Relaxed crystal structures

BaRh2Ge2 (I4/mmm), relaxed in r2SCAN+rVV10:
{"group": "I4/mmm", "cell": {"a": 4.176, "c": 12.03}, "sites": [["Ba", "2a", 0, 0, 0], ["Rh", "4d", 0, 0.5, 0.25], ["Ge", "4e", 0, 0, 0.353]]}

BaRh3O6 (C2/m), relaxed in r2SCAN+rVV10:
{"group": "C2/m", "cell": {"a": 5.31, "b": 9.193, "c": 6.242, "beta": 106.31}, "sites": [["Ba", "2c", 0, 0, 0.5], ["Rh", "2b", 0, 0.5, 0], ["Rh", "4g", 0, 0.1675, 0], ["O", "4i", 0.2222, 0, 0.1643], ["O", "8j", 0.2213, 0.3327, 0.1671]]}

Li2BaO2 (P-3m1), relaxed in r2SCAN+rVV10:
{"group": "P-3m1", "cell": {"a": 3.646, "c": 5.91}, "sites": [["Ba", "1a", 0, 0, 0], ["O", "2d", "1/3", "2/3", 0.2805], ["Li", "2d", "1/3", "2/3", 0.5974]]}

BaPd3O6 (C2/m), relaxed in r2SCAN+rVV10:
{"group": "C2/m", "cell": {"a": 5.373, "b": 9.275, "c": 6.452, "beta": 109.44}, "sites": [["Ba", "2c", 0, 0, 0.5], ["Pd", "2b", 0, 0.5, 0], ["Pd", "4g", 0, 0.1675, 0], ["O", "4i", 0.2131, 0, 0.1733], ["O", "8j", 0.249, 0.3215, 0.1746]]}

BaRu2O6 (P-31m), relaxed in r2SCAN+rVV10:
{"group": "P-31m", "cell": {"a": 5.237, "c": 5.583}, "sites": [["Ba", "1a", 0, 0, 0], ["Ru", "2d", "1/3", "2/3", 0.5], ["O", "6k", 0.3852, 0, 0.3104]]}

BaRh3O6 (Cmcm), relaxed in r2SCAN+rVV10:
{"group": "Cmcm", "cell": {"a": 9.189, "b": 5.308, "c": 11.975}, "sites": [["Ba", "4c", 0, 0.6653, 0.25], ["Rh", "4a", 0, 0, 0], ["Rh", "8e", 0.3325, 0, 0], ["O", "8f", 0, 0.3322, 0.0824], ["O", "16h", 0.3328, 0.3338, 0.0836]]}
